Relaxed crystal structures

BaW2O6(TeO3) (Pnma), relaxed in r2SCAN:
{"group": "Pnma", "cell": {"a": 14.033, "b": 5.594, "c": 9.883}, "sites": [["Ba", "4c", 0.1071, 0.25, 0.0579], ["W", "4c", 0.1721, 0.25, 0.4512], ["W", "4c", 0.4796, 0.25, 0.7702], ["Te", "4c", 0.3681, 0.25, 0.2007], ["O", "4c", 0.0694, 0.25, 0.5691], ["O", "4c", 0.2442, 0.25, 0.2749], ["O", "4c", 0.441, 0.25, 0.5984], ["O", "8d", 0.0825, 0.0016, 0.8078], ["O", "8d", 0.087, 0.002, 0.332], ["O", "8d", 0.2348, 0.0094, 0.5209]]}

Ba8HfW16O51(TeO3)7 (Cm), relaxed in r2SCAN:
{"group": "Cm", "cell": {"a": 19.719, "b": 11.156, "c": 17.158, "beta": 124.61}, "sites": [["Ba", "2a", 0, 0, 0], ["Ba", "2a", 0.0607, 0, 0.4985], ["Ba", "2a", 0.4986, 0, 0.9958], ["Ba", "2a", 0.5598, 0, 0.5011], ["Ba", "4b", 0.3941, 0.2513, 0.2812], ["Ba", "4b", 0.4472, 0.2472, 0.7801], ["Hf", "2a", 0.554, 0, 0.2367], ["W", "2a", 0.0966, 0, 0.8687], ["W", "2a", 0.2814, 0, 0.5544], ["W", "2a", 0.3284, 0, 0.0587], ["W", "2a", 0.3324, 0, 0.3683], ["W", "2a", 0.5982, 0, 0.8699], ["W", "2a", 0.7886, 0, 0.5644], ["W", "2a", 0.8341, 0, 0.0611], ["W", "2a", 0.835, 0, 0.3742], ["W", "4b", 0.1133, 0.2505, 0.7179], ["W", "4b", 0.1202, 0.2543, 0.4121], ["W", "4b", 0.1692, 0.2488, 0.227], ["W", "4b", 0.3478, 0.2502, 0.9092], ["Te", "2a", 0.0568, 0, 0.259], ["Te", "2a", 0.2584, 0, 0.7572], ["Te", "2a", 0.7593, 0, 0.7595], ["Te", "4b", 0.1878, 0.2522, 0.0217], ["Te", "4b", 0.3906, 0.2499, 0.5225], ["O", "2a", 0.2197, 0, 0.9546], ["O", "2a", 0.2355, 0, 0.6353], ["O", "2a", 0.2905, 0, 0.4518], ["O", "2a", 0.4024, 0, 0.3335], ["O", "2a", 0.4468, 0, 0.1216], ["O", "2a", 0.4925, 0, 0.8301], ["O", "2a", 0.7232, 0, 0.9609], ["O", "2a", 0.737, 0, 0.6374], ["O", "2a", 0.7933, 0, 0.4598], ["O", "2a", 0.9002, 0, 0.3335], ["O", "2a", 0.9589, 0, 0.1345], ["O", "2a", 0.9927, 0, 0.8345], ["O", "4b", 0.029, 0.126, 0.3086], ["O", "4b", 0.0494, 0.3666, 0.3094], ["O", "4b", 0.0524, 0.2545, 0.4495], ["O", "4b", 0.0928, 0.1265, 0.8013], ["O", "4b", 0.0966, 0.3739, 0.8037], ["O", "4b", 0.0981, 0.1384, 0.1554], ["O", "4b", 0.1029, 0.3801, 0.183], ["O", "4b", 0.108, 0.3767, 0.9709], ["O", "4b", 0.1112, 0.1247, 0.9742], ["O", "4b", 0.1165, 0.1295, 0.6554], ["O", "4b", 0.1188, 0.3711, 0.6564], ["O", "4b", 0.1691, 0.2313, 0.3318], ["O", "4b", 0.181, 0.1211, 0.4768], ["O", "4b", 0.1888, 0.3732, 0.4845], ["O", "4b", 0.2112, 0.2642, 0.1444], ["O", "4b", 0.2226, 0.2503, 0.8195], ["O", "4b", 0.2685, 0.1252, 0.297], ["O", "4b", 0.2711, 0.373, 0.3081], ["O", "4b", 0.3236, 0.1205, 0.1212], ["O", "4b", 0.3319, 0.3791, 0.1244], ["O", "4b", 0.3369, 0.1257, 0.8077], ["O", "4b", 0.337, 0.3733, 0.8079], ["O", "4b", 0.345, 0.1256, 0.9729], ["O", "4b", 0.3484, 0.1205, 0.6171], ["O", "4b", 0.3508, 0.3774, 0.9758], ["O", "4b", 0.3557, 0.38, 0.6259], ["O", "4b", 0.4183, 0.1246, 0.4701], ["O", "4b", 0.4224, 0.3775, 0.4764], ["O", "4b", 0.4537, 0.2461, 0.9501], ["O", "4b", 0.4892, 0.2448, 0.6449]]}

Ba8PbW16O51(TeO3)7 (Cm), relaxed in r2SCAN:
{"group": "Cm", "cell": {"a": 19.705, "b": 11.179, "c": 17.153, "beta": 124.61}, "sites": [["Ba", "2a", 0, 0, 0], ["Ba", "2a", 0.06, 0, 0.5005], ["Ba", "2a", 0.4992, 0, 0.9978], ["Ba", "2a", 0.559, 0, 0.5001], ["Ba", "4b", 0.3943, 0.251, 0.2825], ["Ba", "4b", 0.4495, 0.2493, 0.7833], ["Pb", "2a", 0.5606, 0, 0.2451], ["W", "2a", 0.0998, 0, 0.8708], ["W", "2a", 0.284, 0, 0.5595], ["W", "2a", 0.3322, 0, 0.063], ["W", "2a", 0.3317, 0, 0.3706], ["W", "2a", 0.5987, 0, 0.8709], ["W", "2a", 0.7885, 0, 0.5654], ["W", "2a", 0.8344, 0, 0.062], ["W", "2a", 0.8339, 0, 0.3746], ["W", "4b", 0.1136, 0.2515, 0.7185], ["W", "4b", 0.1208, 0.2523, 0.415], ["W", "4b", 0.1688, 0.248, 0.2273], ["W", "4b", 0.3479, 0.2509, 0.9102], ["Te", "2a", 0.0574, 0, 0.2607], ["Te", "2a", 0.259, 0, 0.7593], ["Te", "2a", 0.76, 0, 0.7604], ["Te", "4b", 0.1888, 0.2515, 0.0231], ["Te", "4b", 0.3907, 0.25, 0.5238], ["O", "2a", 0.221, 0, 0.9579], ["O", "2a", 0.2357, 0, 0.6366], ["O", "2a", 0.2919, 0, 0.4558], ["O", "2a", 0.4003, 0, 0.334], ["O", "2a", 0.4462, 0, 0.1164], ["O", "2a", 0.4933, 0, 0.832], ["O", "2a", 0.7239, 0, 0.9614], ["O", "2a", 0.7365, 0, 0.6376], ["O", "2a", 0.7928, 0, 0.4604], ["O", "2a", 0.8994, 0, 0.3342], ["O", "2a", 0.9597, 0, 0.1367], ["O", "2a", 0.9954, 0, 0.8364], ["O", "4b", 0.0301, 0.1252, 0.3114], ["O", "4b", 0.0415, 0.364, 0.3126], ["O", "4b", 0.0538, 0.2509, 0.4534], ["O", "4b", 0.095, 0.1266, 0.803], ["O", "4b", 0.0965, 0.3741, 0.8042], ["O", "4b", 0.0985, 0.1364, 0.1572], ["O", "4b", 0.101, 0.3786, 0.1772], ["O", "4b", 0.1096, 0.3765, 0.9725], ["O", "4b", 0.1114, 0.1257, 0.9753], ["O", "4b", 0.1171, 0.3715, 0.6554], ["O", "4b", 0.1178, 0.1302, 0.6569], ["O", "4b", 0.1654, 0.2376, 0.3305], ["O", "4b", 0.1831, 0.1216, 0.4792], ["O", "4b", 0.1879, 0.3739, 0.4841], ["O", "4b", 0.2115, 0.2627, 0.146], ["O", "4b", 0.2229, 0.2541, 0.8194], ["O", "4b", 0.2671, 0.1253, 0.2998], ["O", "4b", 0.2697, 0.3734, 0.3086], ["O", "4b", 0.3259, 0.1203, 0.1247], ["O", "4b", 0.3319, 0.3794, 0.1254], ["O", "4b", 0.3369, 0.1262, 0.8083], ["O", "4b", 0.3381, 0.3744, 0.8089], ["O", "4b", 0.3427, 0.1274, 0.9721], ["O", "4b", 0.3508, 0.1204, 0.6215], ["O", "4b", 0.3518, 0.3781, 0.9773], ["O", "4b", 0.3553, 0.38, 0.6268], ["O", "4b", 0.4182, 0.1248, 0.4712], ["O", "4b", 0.4215, 0.3774, 0.4768], ["O", "4b", 0.454, 0.2459, 0.9513], ["O", "4b", 0.4893, 0.2465, 0.646]]}

Ba8TiW16O51(TeO3)7 (Cm), relaxed in r2SCAN:
{"group": "Cm", "cell": {"a": 19.702, "b": 11.127, "c": 17.141, "beta": 124.65}, "sites": [["Ba", "2a", 0, 0, 0], ["Ba", "2a", 0.0588, 0, 0.4993], ["Ba", "2a", 0.4987, 0, 0.0031], ["Ba", "2a", 0.5593, 0, 0.5005], ["Ba", "4b", 0.1117, 0.2464, 0.7196], ["Ba", "4b", 0.1666, 0.2516, 0.2194], ["Ti", "2a", 0.0083, 0, 0.264], ["W", "2a", 0.2286, 0, 0.1339], ["W", "2a", 0.2297, 0, 0.4403], ["W", "2a", 0.2783, 0, 0.9463], ["W", "2a", 0.4621, 0, 0.6308], ["W", "2a", 0.7241, 0, 0.1258], ["W", "2a", 0.7253, 0, 0.4395], ["W", "2a", 0.7698, 0, 0.9348], ["W", "2a", 0.9617, 0, 0.6307], ["W", "4b", 0.2109, 0.2492, 0.5907], ["W", "4b", 0.392, 0.2531, 0.2746], ["W", "4b", 0.4383, 0.256, 0.0904], ["W", "4b", 0.4458, 0.2501, 0.7823], ["Te", "2a", 0.3014, 0, 0.7433], ["Te", "2a", 0.5025, 0, 0.243], ["Te", "2a", 0.7998, 0, 0.7405], ["Te", "4b", 0.1686, 0.2501, 0.978], ["Te", "4b", 0.3713, 0.2531, 0.4784], ["O", "2a", 0.0674, 0, 0.6706], ["O", "2a", 0.1092, 0, 0.3713], ["O", "2a", 0.158, 0, 0.168], ["O", "2a", 0.2706, 0, 0.0496], ["O", "2a", 0.3241, 0, 0.8652], ["O", "2a", 0.3383, 0, 0.545], ["O", "2a", 0.5661, 0, 0.6655], ["O", "2a", 0.6007, 0, 0.3673], ["O", "2a", 0.6594, 0, 0.1674], ["O", "2a", 0.7635, 0, 0.0385], ["O", "2a", 0.8222, 0, 0.8627], ["O", "2a", 0.8364, 0, 0.5395], ["O", "4b", 0.0059, 0.1253, 0.1937], ["O", "4b", 0.0094, 0.2401, 0.0574], ["O", "4b", 0.0305, 0.3725, 0.1942], ["O", "4b", 0.0698, 0.2447, 0.8554], ["O", "4b", 0.105, 0.2463, 0.5499], ["O", "4b", 0.1361, 0.3768, 0.0245], ["O", "4b", 0.1417, 0.1241, 0.0305], ["O", "4b", 0.203, 0.3796, 0.8729], ["O", "4b", 0.2089, 0.3769, 0.5248], ["O", "4b", 0.2112, 0.1207, 0.8837], ["O", "4b", 0.2112, 0.1243, 0.5247], ["O", "4b", 0.2225, 0.1257, 0.6925], ["O", "4b", 0.222, 0.373, 0.6921], ["O", "4b", 0.2274, 0.3788, 0.3759], ["O", "4b", 0.2359, 0.1209, 0.3788], ["O", "4b", 0.2884, 0.373, 0.1921], ["O", "4b", 0.2921, 0.1255, 0.2046], ["O", "4b", 0.3363, 0.2484, 0.68], ["O", "4b", 0.3491, 0.2677, 0.3562], ["O", "4b", 0.3696, 0.3734, 0.0158], ["O", "4b", 0.3796, 0.1225, 0.0235], ["O", "4b", 0.3897, 0.2306, 0.1682], ["O", "4b", 0.4396, 0.3711, 0.8433], ["O", "4b", 0.443, 0.1292, 0.8455], ["O", "4b", 0.4472, 0.1244, 0.5251], ["O", "4b", 0.452, 0.3767, 0.5299], ["O", "4b", 0.458, 0.3834, 0.3145], ["O", "4b", 0.463, 0.1419, 0.3466], ["O", "4b", 0.4628, 0.3736, 0.6967], ["O", "4b", 0.4661, 0.1266, 0.6985]]}

Ba7CaW16O48(TeO3)8 (Cm), relaxed in r2SCAN:
{"group": "Cm", "cell": {"a": 19.765, "b": 11.154, "c": 17.101, "beta": 125.07}, "sites": [["Ba", "2a", 0, 0, 0], ["Ba", "2a", 0.059, 0, 0.5019], ["Ba", "2a", 0.5001, 0, 0.0007], ["Ba", "4b", 0.1062, 0.2519, 0.7133], ["Ba", "4b", 0.1639, 0.2492, 0.2145], ["Ca", "2a", 0.5206, 0, 0.4812], ["W", "2a", 0.2214, 0, 0.4385], ["W", "2a", 0.2271, 0, 0.1284], ["W", "2a", 0.2703, 0, 0.9354], ["W", "2a", 0.4555, 0, 0.6234], ["W", "2a", 0.7207, 0, 0.4357], ["W", "2a", 0.7282, 0, 0.128], ["W", "2a", 0.7709, 0, 0.9345], ["W", "2a", 0.9573, 0, 0.6277], ["W", "4b", 0.2054, 0.2543, 0.5875], ["W", "4b", 0.3935, 0.2497, 0.2817], ["W", "4b", 0.4373, 0.2489, 0.0885], ["W", "4b", 0.4423, 0.248, 0.7786], ["Te", "2a", 0.2942, 0, 0.7368], ["Te", "2a", 0.5003, 0, 0.2431], ["Te", "2a", 0.8015, 0, 0.7412], ["Te", "2a", 0.9981, 0, 0.2402], ["Te", "4b", 0.1659, 0.25, 0.9754], ["Te", "4b", 0.364, 0.2536, 0.4742], ["O", "2a", 0.0626, 0, 0.6671], ["O", "2a", 0.0974, 0, 0.3637], ["O", "2a", 0.1602, 0, 0.1669], ["O", "2a", 0.2628, 0, 0.0388], ["O", "2a", 0.3218, 0, 0.8624], ["O", "2a", 0.332, 0, 0.5429], ["O", "2a", 0.557, 0, 0.6481], ["O", "2a", 0.5967, 0, 0.3693], ["O", "2a", 0.6633, 0, 0.1689], ["O", "2a", 0.7616, 0, 0.0362], ["O", "2a", 0.8256, 0, 0.8655], ["O", "2a", 0.8331, 0, 0.5341], ["O", "4b", 0.0031, 0.2507, 0.0488], ["O", "4b", 0.0272, 0.1264, 0.1911], ["O", "4b", 0.0285, 0.3753, 0.1918], ["O", "4b", 0.0673, 0.249, 0.8516], ["O", "4b", 0.1, 0.2622, 0.5461], ["O", "4b", 0.137, 0.1242, 0.0254], ["O", "4b", 0.1375, 0.3756, 0.0261], ["O", "4b", 0.2018, 0.1249, 0.521], ["O", "4b", 0.2043, 0.1208, 0.8727], ["O", "4b", 0.2049, 0.3796, 0.8711], ["O", "4b", 0.2106, 0.3767, 0.5241], ["O", "4b", 0.2158, 0.1258, 0.6881], ["O", "4b", 0.2209, 0.3791, 0.3705], ["O", "4b", 0.2258, 0.3704, 0.6959], ["O", "4b", 0.2268, 0.1202, 0.3764], ["O", "4b", 0.2912, 0.1262, 0.1958], ["O", "4b", 0.2936, 0.3739, 0.1938], ["O", "4b", 0.3334, 0.2433, 0.6765], ["O", "4b", 0.3374, 0.2582, 0.3493], ["O", "4b", 0.3728, 0.1232, 0.0213], ["O", "4b", 0.3727, 0.3751, 0.0229], ["O", "4b", 0.404, 0.2439, 0.1811], ["O", "4b", 0.4368, 0.1213, 0.5146], ["O", "4b", 0.4373, 0.3682, 0.8413], ["O", "4b", 0.4415, 0.1263, 0.8424], ["O", "4b", 0.4469, 0.3735, 0.5261], ["O", "4b", 0.4567, 0.128, 0.35], ["O", "4b", 0.4587, 0.3741, 0.6941], ["O", "4b", 0.4609, 0.3693, 0.3439], ["O", "4b", 0.4642, 0.1267, 0.6935]]}

Ba7SrW16O48(TeO3)8 (Cm), relaxed in r2SCAN:
{"group": "Cm", "cell": {"a": 19.736, "b": 11.169, "c": 17.126, "beta": 125.1}, "sites": [["Ba", "2a", 0, 0, 0], ["Ba", "2a", 0.0584, 0, 0.5009], ["Ba", "2a", 0.4999, 0, 0], ["Ba", "4b", 0.1067, 0.2509, 0.7141], ["Ba", "4b", 0.1647, 0.2498, 0.2146], ["Sr", "2a", 0.5456, 0, 0.4922], ["W", "2a", 0.2219, 0, 0.4368], ["W", "2a", 0.2276, 0, 0.1283], ["W", "2a", 0.2706, 0, 0.9354], ["W", "2a", 0.4574, 0, 0.6252], ["W", "2a", 0.7212, 0, 0.4356], ["W", "2a", 0.7281, 0, 0.128], ["W", "2a", 0.7709, 0, 0.9349], ["W", "2a", 0.9576, 0, 0.6276], ["W", "4b", 0.2059, 0.2525, 0.587], ["W", "4b", 0.3942, 0.2495, 0.2809], ["W", "4b", 0.4374, 0.2494, 0.0878], ["W", "4b", 0.4424, 0.2489, 0.7785], ["Te", "2a", 0.2959, 0, 0.7375], ["Te", "2a", 0.4992, 0, 0.241], ["Te", "2a", 0.7999, 0, 0.7402], ["Te", "2a", 0.9983, 0, 0.2396], ["Te", "4b", 0.1662, 0.2501, 0.9755], ["Te", "4b", 0.366, 0.251, 0.4751], ["O", "2a", 0.063, 0, 0.6669], ["O", "2a", 0.0976, 0, 0.3632], ["O", "2a", 0.1607, 0, 0.1667], ["O", "2a", 0.2633, 0, 0.0386], ["O", "2a", 0.3219, 0, 0.8622], ["O", "2a", 0.3323, 0, 0.5403], ["O", "2a", 0.5612, 0, 0.6575], ["O", "2a", 0.5964, 0, 0.3669], ["O", "2a", 0.6621, 0, 0.1675], ["O", "2a", 0.7626, 0, 0.0372], ["O", "2a", 0.8243, 0, 0.8643], ["O", "2a", 0.8325, 0, 0.5361], ["O", "4b", 0.0038, 0.2505, 0.0487], ["O", "4b", 0.0274, 0.1262, 0.1904], ["O", "4b", 0.0283, 0.3749, 0.1911], ["O", "4b", 0.0672, 0.2496, 0.8517], ["O", "4b", 0.1004, 0.2573, 0.547], ["O", "4b", 0.1373, 0.1242, 0.0253], ["O", "4b", 0.1374, 0.3758, 0.0254], ["O", "4b", 0.2029, 0.1249, 0.5203], ["O", "4b", 0.2044, 0.1206, 0.8728], ["O", "4b", 0.2047, 0.3796, 0.8719], ["O", "4b", 0.2067, 0.3774, 0.5219], ["O", "4b", 0.2173, 0.1259, 0.6884], ["O", "4b", 0.2226, 0.3726, 0.6928], ["O", "4b", 0.2226, 0.3793, 0.3714], ["O", "4b", 0.2264, 0.1202, 0.3744], ["O", "4b", 0.2919, 0.126, 0.1954], ["O", "4b", 0.2928, 0.3739, 0.1941], ["O", "4b", 0.3327, 0.2471, 0.6759], ["O", "4b", 0.3399, 0.2544, 0.3505], ["O", "4b", 0.3731, 0.1234, 0.0206], ["O", "4b", 0.3729, 0.3754, 0.0215], ["O", "4b", 0.4029, 0.2465, 0.1789], ["O", "4b", 0.4382, 0.3689, 0.8415], ["O", "4b", 0.4398, 0.1276, 0.8413], ["O", "4b", 0.4421, 0.1226, 0.5197], ["O", "4b", 0.4461, 0.3748, 0.5255], ["O", "4b", 0.4593, 0.129, 0.3468], ["O", "4b", 0.4595, 0.374, 0.6942], ["O", "4b", 0.4609, 0.37, 0.3429], ["O", "4b", 0.4625, 0.1263, 0.6935]]}

Ba8W16SiO51(TeO3)7 (Cm), relaxed in r2SCAN:
{"group": "Cm", "cell": {"a": 19.658, "b": 11.067, "c": 17.173, "beta": 124.89}, "sites": [["Ba", "2a", 0, 0, 0], ["Ba", "2a", 0.0561, 0, 0.4994], ["Ba", "2a", 0.4924, 0, 0.9959], ["Ba", "2a", 0.5597, 0, 0.5024], ["Ba", "4b", 0.3902, 0.2464, 0.2808], ["Ba", "4b", 0.4481, 0.2476, 0.7807], ["W", "2a", 0.0941, 0, 0.8631], ["W", "2a", 0.2836, 0, 0.5608], ["W", "2a", 0.3285, 0, 0.3679], ["W", "2a", 0.3302, 0, 0.05], ["W", "2a", 0.5979, 0, 0.8768], ["W", "2a", 0.7866, 0, 0.5657], ["W", "2a", 0.8289, 0, 0.3727], ["W", "2a", 0.8342, 0, 0.0666], ["W", "4b", 0.1181, 0.2515, 0.4105], ["W", "4b", 0.1184, 0.2589, 0.7264], ["W", "4b", 0.1617, 0.2505, 0.2181], ["W", "4b", 0.3445, 0.2619, 0.9059], ["Si", "2a", 0.7411, 0, 0.7367], ["Te", "2a", 0.0579, 0, 0.2606], ["Te", "2a", 0.2577, 0, 0.7566], ["Te", "2a", 0.5558, 0, 0.2563], ["Te", "4b", 0.1906, 0.2503, 0.0222], ["Te", "4b", 0.3924, 0.2449, 0.5233], ["O", "2a", 0.2197, 0, 0.9458], ["O", "2a", 0.2298, 0, 0.6312], ["O", "2a", 0.2956, 0, 0.4608], ["O", "2a", 0.3933, 0, 0.3262], ["O", "2a", 0.4568, 0, 0.1341], ["O", "2a", 0.4911, 0, 0.8335], ["O", "2a", 0.7241, 0, 0.9631], ["O", "2a", 0.7379, 0, 0.6387], ["O", "2a", 0.7921, 0, 0.46], ["O", "2a", 0.8979, 0, 0.3367], ["O", "2a", 0.9582, 0, 0.1388], ["O", "2a", 0.9902, 0, 0.831], ["O", "4b", 0.028, 0.1271, 0.3093], ["O", "4b", 0.0278, 0.3748, 0.3084], ["O", "4b", 0.0523, 0.2534, 0.4511], ["O", "4b", 0.0858, 0.1262, 0.7911], ["O", "4b", 0.0943, 0.1291, 0.1576], ["O", "4b", 0.0962, 0.3719, 0.1539], ["O", "4b", 0.0961, 0.373, 0.8093], ["O", "4b", 0.1103, 0.3766, 0.9765], ["O", "4b", 0.1112, 0.1241, 0.9676], ["O", "4b", 0.1169, 0.1505, 0.6519], ["O", "4b", 0.1528, 0.3921, 0.6944], ["O", "4b", 0.1537, 0.2537, 0.3205], ["O", "4b", 0.1822, 0.1234, 0.4753], ["O", "4b", 0.1836, 0.3769, 0.4786], ["O", "4b", 0.2128, 0.2433, 0.1445], ["O", "4b", 0.22, 0.2308, 0.8332], ["O", "4b", 0.2632, 0.1269, 0.3028], ["O", "4b", 0.2656, 0.373, 0.304], ["O", "4b", 0.3051, 0.3871, 0.8063], ["O", "4b", 0.3241, 0.1209, 0.1124], ["O", "4b", 0.3284, 0.3791, 0.1285], ["O", "4b", 0.3327, 0.1302, 0.8018], ["O", "4b", 0.3494, 0.1215, 0.6246], ["O", "4b", 0.3533, 0.3736, 0.9864], ["O", "4b", 0.3552, 0.1251, 0.9738], ["O", "4b", 0.3549, 0.3784, 0.6245], ["O", "4b", 0.4195, 0.1236, 0.4674], ["O", "4b", 0.4212, 0.376, 0.4778], ["O", "4b", 0.4479, 0.266, 0.9362], ["O", "4b", 0.4941, 0.2232, 0.6432]]}

Ba8SnW16O51(TeO3)7 (Cm), relaxed in r2SCAN:
{"group": "Cm", "cell": {"a": 19.688, "b": 11.148, "c": 17.157, "beta": 124.61}, "sites": [["Ba", "2a", 0, 0, 0], ["Ba", "2a", 0.0605, 0, 0.4992], ["Ba", "2a", 0.4984, 0, 0.9973], ["Ba", "2a", 0.5591, 0, 0.5002], ["Ba", "4b", 0.394, 0.2509, 0.2817], ["Ba", "4b", 0.4484, 0.2482, 0.7818], ["Sn", "2a", 0.5568, 0, 0.2397], ["W", "2a", 0.0989, 0, 0.8704], ["W", "2a", 0.2817, 0, 0.5561], ["W", "2a", 0.3312, 0, 0.3687], ["W", "2a", 0.3315, 0, 0.0622], ["W", "2a", 0.5979, 0, 0.87], ["W", "2a", 0.7888, 0, 0.5654], ["W", "2a", 0.8341, 0, 0.0615], ["W", "2a", 0.8349, 0, 0.375], ["W", "4b", 0.1133, 0.251, 0.718], ["W", "4b", 0.1201, 0.2547, 0.4127], ["W", "4b", 0.1688, 0.2498, 0.228], ["W", "4b", 0.3479, 0.2504, 0.9098], ["Te", "2a", 0.0569, 0, 0.2594], ["Te", "2a", 0.2585, 0, 0.7582], ["Te", "2a", 0.7597, 0, 0.7602], ["Te", "4b", 0.1881, 0.2524, 0.0227], ["Te", "4b", 0.3902, 0.2501, 0.5231], ["O", "2a", 0.2209, 0, 0.9572], ["O", "2a", 0.2355, 0, 0.6359], ["O", "2a", 0.2897, 0, 0.4524], ["O", "2a", 0.4008, 0, 0.3334], ["O", "2a", 0.4475, 0, 0.12], ["O", "2a", 0.4922, 0, 0.8304], ["O", "2a", 0.7232, 0, 0.9612], ["O", "2a", 0.7371, 0, 0.638], ["O", "2a", 0.7932, 0, 0.4605], ["O", "2a", 0.8999, 0, 0.3339], ["O", "2a", 0.9591, 0, 0.1351], ["O", "2a", 0.9946, 0, 0.8361], ["O", "4b", 0.029, 0.1266, 0.3087], ["O", "4b", 0.0475, 0.3696, 0.3111], ["O", "4b", 0.0516, 0.2542, 0.4492], ["O", "4b", 0.0942, 0.1267, 0.8025], ["O", "4b", 0.0963, 0.3739, 0.8037], ["O", "4b", 0.0974, 0.1396, 0.1563], ["O", "4b", 0.1011, 0.3818, 0.1839], ["O", "4b", 0.108, 0.3766, 0.971], ["O", "4b", 0.1114, 0.1253, 0.9754], ["O", "4b", 0.1169, 0.1296, 0.656], ["O", "4b", 0.1181, 0.3714, 0.6558], ["O", "4b", 0.1684, 0.2336, 0.3325], ["O", "4b", 0.181, 0.1219, 0.4777], ["O", "4b", 0.1889, 0.3732, 0.4855], ["O", "4b", 0.2098, 0.2665, 0.1449], ["O", "4b", 0.2228, 0.2521, 0.8194], ["O", "4b", 0.2668, 0.1254, 0.2971], ["O", "4b", 0.2705, 0.3731, 0.3087], ["O", "4b", 0.3248, 0.1206, 0.1235], ["O", "4b", 0.3318, 0.379, 0.125], ["O", "4b", 0.337, 0.1259, 0.8081], ["O", "4b", 0.3379, 0.3739, 0.8088], ["O", "4b", 0.3441, 0.1262, 0.9728], ["O", "4b", 0.3489, 0.1205, 0.6183], ["O", "4b", 0.3511, 0.3777, 0.9765], ["O", "4b", 0.356, 0.3798, 0.6268], ["O", "4b", 0.4172, 0.1246, 0.47], ["O", "4b", 0.4221, 0.3775, 0.4768], ["O", "4b", 0.4541, 0.2458, 0.9511], ["O", "4b", 0.489, 0.2452, 0.6452]]}

Ba8GeW16O51(TeO3)7 (Cm), relaxed in r2SCAN:
{"group": "Cm", "cell": {"a": 19.666, "b": 11.099, "c": 17.16, "beta": 124.74}, "sites": [["Ba", "2a", 0, 0, 0], ["Ba", "2a", 0.0587, 0, 0.4986], ["Ba", "2a", 0.4975, 0, 0.0025], ["Ba", "2a", 0.5578, 0, 0.4998], ["Ba", "4b", 0.11, 0.2471, 0.7184], ["Ba", "4b", 0.1663, 0.2515, 0.2186], ["Ge", "2a", 0.0053, 0, 0.2623], ["W", "2a", 0.2242, 0, 0.4359], ["W", "2a", 0.2298, 0, 0.1343], ["W", "2a", 0.2788, 0, 0.9466], ["W", "2a", 0.4583, 0, 0.6281], ["W", "2a", 0.7224, 0, 0.1238], ["W", "2a", 0.724, 0, 0.4386], ["W", "2a", 0.7686, 0, 0.9335], ["W", "2a", 0.961, 0, 0.6307], ["W", "4b", 0.2093, 0.2493, 0.5896], ["W", "4b", 0.3915, 0.2556, 0.2726], ["W", "4b", 0.4385, 0.2586, 0.0909], ["W", "4b", 0.4447, 0.2502, 0.7817], ["Te", "2a", 0.3001, 0, 0.7425], ["Te", "2a", 0.5015, 0, 0.2422], ["Te", "2a", 0.7984, 0, 0.7393], ["Te", "4b", 0.1685, 0.2503, 0.9771], ["Te", "4b", 0.3701, 0.2539, 0.4766], ["O", "2a", 0.0671, 0, 0.6714], ["O", "2a", 0.1047, 0, 0.3696], ["O", "2a", 0.1589, 0, 0.1678], ["O", "2a", 0.2721, 0, 0.0509], ["O", "2a", 0.3231, 0, 0.8647], ["O", "2a", 0.3349, 0, 0.5409], ["O", "2a", 0.5629, 0, 0.6633], ["O", "2a", 0.5994, 0, 0.3669], ["O", "2a", 0.6582, 0, 0.1662], ["O", "2a", 0.7626, 0, 0.0373], ["O", "2a", 0.8208, 0, 0.8614], ["O", "2a", 0.8354, 0, 0.5387], ["O", "4b", 0.0051, 0.1201, 0.1921], ["O", "4b", 0.0101, 0.2389, 0.0584], ["O", "4b", 0.0303, 0.3712, 0.195], ["O", "4b", 0.069, 0.2443, 0.8549], ["O", "4b", 0.103, 0.2464, 0.5487], ["O", "4b", 0.1351, 0.3769, 0.0233], ["O", "4b", 0.1428, 0.1242, 0.031], ["O", "4b", 0.2014, 0.3793, 0.8717], ["O", "4b", 0.2075, 0.3771, 0.5239], ["O", "4b", 0.2094, 0.1242, 0.5237], ["O", "4b", 0.2109, 0.1208, 0.8845], ["O", "4b", 0.22, 0.3733, 0.6907], ["O", "4b", 0.2209, 0.1256, 0.6916], ["O", "4b", 0.2261, 0.3787, 0.375], ["O", "4b", 0.2324, 0.1211, 0.3758], ["O", "4b", 0.2876, 0.373, 0.1907], ["O", "4b", 0.2937, 0.1259, 0.2059], ["O", "4b", 0.3347, 0.2488, 0.6796], ["O", "4b", 0.3503, 0.2724, 0.3557], ["O", "4b", 0.3683, 0.3735, 0.0139], ["O", "4b", 0.38, 0.1239, 0.0238], ["O", "4b", 0.3881, 0.232, 0.1663], ["O", "4b", 0.4386, 0.3712, 0.8429], ["O", "4b", 0.4422, 0.1287, 0.8449], ["O", "4b", 0.4454, 0.1245, 0.5229], ["O", "4b", 0.4518, 0.3765, 0.5305], ["O", "4b", 0.4586, 0.3879, 0.3096], ["O", "4b", 0.4617, 0.3735, 0.6965], ["O", "4b", 0.4632, 0.1269, 0.6963], ["O", "4b", 0.4636, 0.1459, 0.3457]]}
